Relaxed crystal structures

RhTe (P63/mmc), relaxed in PBE:
{"group": "P6_3/mmc", "cell": {"a": 4.062, "c": 5.696}, "sites": [["Rh", "2a", 0, 0, 0], ["Te", "2c", "1/3", "2/3", 0.25]]}

Rh3Te2 (Cmcm), relaxed in PBE:
{"group": "Cmcm", "cell": {"a": 3.742, "b": 12.575, "c": 7.816}, "sites": [["Rh", "8f", 0, 0.3388, 0.5598], ["Rh", "4c", 0, 0.4639, 0.25], ["Te", "4a", 0, 0, 0], ["Te", "4c", 0, 0.2532, 0.25]]}

RhTe2 (Pa-3), relaxed in PBE:
{"group": "Pa-3", "cell": {"a": 6.528}, "sites": [["Rh", "4a", 0, 0, 0], ["Te", "8c", 0.3684, 0.3684, 0.3684]]}

Rh4Te (P4/nmm), relaxed in PBE:
{"group": "P4/nmm", "origin": 1, "cell": {"a": 3.887, "c": 10.646}, "sites": [["Rh", "2c", 0, 0.5, -0.0021], ["Rh", "4f", 0, 0, 0.1742], ["Rh", "2c", 0, 0.5, 0.6393], ["Te", "2c", 0, 0.5, 0.3788]]}

Rh3Te (P4/nmm), relaxed in PBE:
{"group": "P4/nmm", "origin": 1, "cell": {"a": 3.887, "c": 10.428}, "sites": [["Rh", "2c", 0, 0.5, -0.0008], ["Rh", "4f", 0, 0, 0.1811], ["Te", "2c", 0, 0.5, 0.3509]]}

Rh5Te (P4/nmm), relaxed in PBE:
{"group": "P4/nmm", "origin": 1, "cell": {"a": 3.872, "c": 14.325}, "sites": [["Rh", "2a", 0, 0, 0], ["Rh", "2c", 0, 0.5, 0.1314], ["Rh", "2c", 0, 0.5, 0.8679], ["Rh", "4f", 0, 0, 0.2647], ["Te", "2c", 0, 0.5, 0.387]]}

Rh7Te (P4/nmm), relaxed in PBE:
{"group": "P4/nmm", "origin": 1, "cell": {"a": 3.859, "c": 18.107}, "sites": [["Rh", "2c", 0, 0.5, 0.0005], ["Rh", "4f", 0, 0, 0.1054], ["Rh", "2c", 0, 0.5, 0.2091], ["Rh", "2c", 0, 0.5, 0.7896], ["Rh", "4f", 0, 0, 0.3152], ["Te", "2c", 0, 0.5, 0.4126]]}

Rh3Te8 (R-3), relaxed in PBE:
{"group": "R-3", "cell": {"a": 9.284, "c": 11.124}, "sites": [["Rh", "9e", 0.5, 0, 0], ["Te", "6c", 0, 0, 0.3686], ["Te", "18f", 0.2526, 0.0015, 0.8774]]}

Rh9Te (P4/nmm), no spin, relaxed in PBE:
{"group": "P4/nmm", "origin": 1, "cell": {"a": 3.852, "c": 21.968}, "sites": [["Rh", "2a", 0, 0, 0], ["Rh", "2c", 0, 0.5, 0.0869], ["Rh", "2c", 0, 0.5, 0.9132], ["Rh", "4f", 0, 0, 0.1735], ["Rh", "2c", 0, 0.5, 0.2597], ["Rh", "2c", 0, 0.5, 0.7399], ["Rh", "4f", 0, 0, 0.3468], ["Te", "2c", 0, 0.5, 0.4275]]}

Rh2Te (Cmcm), relaxed in PBE:
{"group": "Cmcm", "cell": {"a": 3.852, "b": 17.17, "c": 4.03}, "sites": [["Rh", "4c", 0, 0.0517, 0.25], ["Rh", "4c", 0, 0.4416, 0.25], ["Te", "4c", 0, 0.6537, 0.25]]}

Rh3Te4 (C2/m), relaxed in PBE:
{"group": "I2/m", "cell": {"a": 6.924, "b": 4.034, "c": 11.288, "beta": 92.71}, "sites": [["Rh", "2a", 0, 0, 0], ["Rh", "4i", 0.9843, 0, 0.2633], ["Te", "4i", 0.3456, 0, 0.3653], ["Te", "4i", 0.3344, 0, 0.8784]]}
